Relaxed structures: Im-3m Ta(100) on I-42d MgSiAs2(110)

8 cells of Ta(100) on 2 of MgSiAs2(110), with [010] along [1-11]; the film is strained by +2.9% and −0.3% in the plane and −1.7% along its normal. The learned potential PET-MAD placed the film on the substrate, for up to three pairs of terminations. DFT then relaxed up to 6 Å on each side of the interface, with the rest of the substrate held and the rest of the film rigid, and the same atoms of each slab alone.

The interface (As44Mg22Si22Ta56), relaxed in r2SCAN+rVV10:
144
Lattice="6.7728 0 0 -3.2633 13.1466 0 0 0 46.08" pbc="T T F"
As 2.392 0.627 6.775
As 0.76 7.2 6.775
As 5.247 4.167 7.209
As 3.615 10.74 7.209
Mg 2.841 3.062 7.56
Mg 1.21 9.635 7.56
Si -1.135 6.445 7.654
Si -2.767 13.018 7.654
As 5.782 0.911 9.103
As 4.151 7.484 9.103
Mg 3.322 0.008 9.192
Mg 1.69 6.581 9.192
Si -0.794 3.27 9.267
Si -2.426 9.843 9.267
As 1.436 4.006 9.501
As -0.196 10.579 9.501
As 4.841 3.976 11.228
As 3.209 10.549 11.228
Si 2.594 3.285 11.405
Mg 5.123 6.568 11.384
Si 0.962 9.859 11.405
Mg 3.491 13.141 11.384
As 2.433 0.935 11.516
As 0.802 7.508 11.516
As 1.613 4.227 13.319
As -0.019 10.8 13.319
Si 3.386 0 13.469
Mg -0.816 3.287 13.469
Si 1.755 6.573 13.469
Mg -2.447 9.86 13.469
As 5.63 0.703 13.62
As 3.998 7.276 13.62
As 2.243 0.703 15.405
As 0.611 7.276 15.405
Si 0 0 15.556
Mg 2.571 3.287 15.556
Si -1.632 6.573 15.556
Mg 0.939 9.86 15.556
As 4.999 4.227 15.706
As 3.367 10.8 15.706
As 5.815 0.94 17.491
As 4.183 7.513 17.491
Mg 3.386 0 17.642
Si -0.816 3.287 17.642
Mg 1.755 6.573 17.642
Si -2.447 9.86 17.642
As 1.427 3.99 17.792
As -0.204 10.563 17.792
As 4.814 3.99 19.578
As 3.182 10.563 19.578
Mg 0 0 19.728
Si 2.571 3.287 19.728
Mg -1.632 6.573 19.728
Si 0.939 9.86 19.728
As 2.429 0.94 19.879
As 0.797 7.513 19.879
As 1.613 4.227 21.664
As -0.019 10.8 21.664
Si 3.386 0 21.814
Mg -0.816 3.287 21.814
Si 1.755 6.573 21.814
Mg -2.447 9.86 21.814
As 5.63 0.703 21.965
As 3.998 7.276 21.965
As 0.633 7.282 23.74
As 2.221 0.675 23.805
Si -1.582 6.521 23.823
Si 6.731 0.018 23.906
Mg 2.59 3.259 23.935
Mg 0.934 9.873 23.945
As 3.355 10.829 24.01
As 5.013 4.213 24.093
Si -2.082 9.817 25.649
As 5.566 1.032 25.705
As 4.244 7.495 25.7
Mg 1.809 6.514 25.944
Si -0.739 3.346 26.033
Mg -0.131 12.899 26.087
As 1.517 3.933 26.232
As 0.101 10.268 26.387
As 4.045 10.368 27.828
Mg -1.422 7.151 27.99
Mg 5.577 0.25 28.112
As 5.346 3.821 28.45
As 1.933 0.55 28.595
Si 1.927 3.793 28.604
As 1.885 7.131 28.64
Si 1.89 10.572 28.748
Ta 0.261 2.204 29.85
Ta 3.664 2.199 29.778
Ta 0.247 5.431 29.828
Ta 3.61 5.437 29.785
Ta 3.579 8.787 29.824
Ta 0.263 8.881 29.799
Ta -2.867 11.954 29.918
Ta 0.286 12.075 29.956
Ta -1.424 7.138 31.294
Ta 5.336 0.571 31.369
Ta 1.948 3.845 31.434
Ta 5.322 3.851 31.423
Ta 1.938 7.121 31.449
Ta 1.949 0.585 31.475
Ta -1.365 10.38 31.486
Ta 2.02 10.412 31.469
Ta 0.239 2.203 33.022
Ta 3.641 2.206 33.036
Ta 0.254 5.503 33.014
Ta 3.652 5.503 33.019
Ta 0.298 8.744 33.043
Ta 3.667 8.733 33.041
Ta 0.352 12.087 33.053
Ta 3.73 12.075 33.051
Ta 1.918 0.562 34.671
Ta 5.304 0.562 34.671
Ta 1.949 3.848 34.671
Ta 5.335 3.848 34.671
Ta -1.407 7.135 34.671
Ta 1.979 7.135 34.671
Ta -1.376 10.422 34.671
Ta 2.01 10.422 34.671
Ta 0.24 2.204 36.316
Ta 3.626 2.204 36.316
Ta 0.27 5.491 36.316
Ta 3.657 5.491 36.316
Ta 0.301 8.777 36.316
Ta 3.688 8.777 36.316
Ta 0.332 12.064 36.316
Ta 3.718 12.064 36.316
Ta 1.914 0.558 37.97
Ta 5.3 0.558 37.97
Ta 1.945 3.845 37.97
Ta 5.331 3.845 37.97
Ta -1.411 7.132 37.97
Ta 1.976 7.132 37.97
Ta -1.38 10.418 37.97
Ta 2.006 10.418 37.97
Ta 0.234 2.203 39.377
Ta 3.621 2.203 39.377
Ta 0.265 5.49 39.377
Ta 3.651 5.49 39.377
Ta 0.296 8.776 39.377
Ta 3.682 8.776 39.377
Ta 0.327 12.063 39.377
Ta 3.713 12.063 39.377

The strained slab of Im-3m Ta(100) alone (Ta56), relaxed in r2SCAN+rVV10:
56
Lattice="6.7728 0 0 -3.2633 13.1466 0 0 0 23.04" pbc="T T F"
Ta 0.242 2.178 6.801
Ta 3.628 2.178 6.801
Ta 0.273 5.465 6.801
Ta 3.659 5.465 6.801
Ta 0.303 8.751 6.801
Ta 3.69 8.751 6.801
Ta 0.334 12.038 6.801
Ta 3.721 12.038 6.801
Ta 1.92 0.535 8.21
Ta 5.306 0.535 8.21
Ta 1.951 3.822 8.21
Ta 5.337 3.822 8.21
Ta -1.405 7.108 8.21
Ta 1.982 7.108 8.21
Ta -1.374 10.395 8.21
Ta 2.012 10.395 8.21
Ta 0.243 2.178 9.841
Ta 3.629 2.178 9.841
Ta 0.274 5.465 9.841
Ta 3.66 5.465 9.841
Ta 0.304 8.752 9.841
Ta 3.691 8.752 9.841
Ta 0.335 12.038 9.841
Ta 3.722 12.038 9.841
Ta 1.921 0.535 11.516
Ta 5.307 0.535 11.516
Ta 1.952 3.821 11.516
Ta 5.338 3.821 11.516
Ta -1.404 7.108 11.516
Ta 1.983 7.108 11.516
Ta -1.373 10.395 11.516
Ta 2.013 10.395 11.516
Ta 0.243 2.177 13.161
Ta 3.629 2.177 13.161
Ta 0.274 5.464 13.161
Ta 3.66 5.464 13.161
Ta 0.304 8.75 13.161
Ta 3.691 8.75 13.161
Ta 0.335 12.037 13.161
Ta 3.721 12.037 13.161
Ta 1.917 0.531 14.815
Ta 5.304 0.531 14.815
Ta 1.948 3.818 14.815
Ta 5.334 3.818 14.815
Ta -1.408 7.105 14.815
Ta 1.979 7.105 14.815
Ta -1.377 10.391 14.815
Ta 2.01 10.391 14.815
Ta 0.237 2.176 16.222
Ta 3.624 2.176 16.222
Ta 0.268 5.463 16.222
Ta 3.655 5.463 16.222
Ta 0.299 8.749 16.222
Ta 3.685 8.749 16.222
Ta 0.33 12.036 16.222
Ta 3.716 12.036 16.222
